Relaxed surfaces of Bi2SnSe4 (R-3m)

Miller indices refer to the conventional cell with roughly a = 4.2 Å, c = 40.5 Å. A slab's termination, or an adsorbate's site, needn't be the most stable one. Unless it was free, the lattice is the bulk crystal's, which may come from another functional.

A (0001) slab (2 Bi, 4 Se and 1 Sn atoms), relaxed in r2SCAN:
7
Lattice="4.1884 0 0 -2.0942 3.6273 0 0 0 24.9495" pbc="T T F"
Se 0 0 7.232
Bi 0 2.418 8.753
Se 2.094 1.209 10.711
Sn 0 0 12.475
Se 0 2.418 14.238
Bi 2.094 1.209 16.196
Se 0 0 17.717
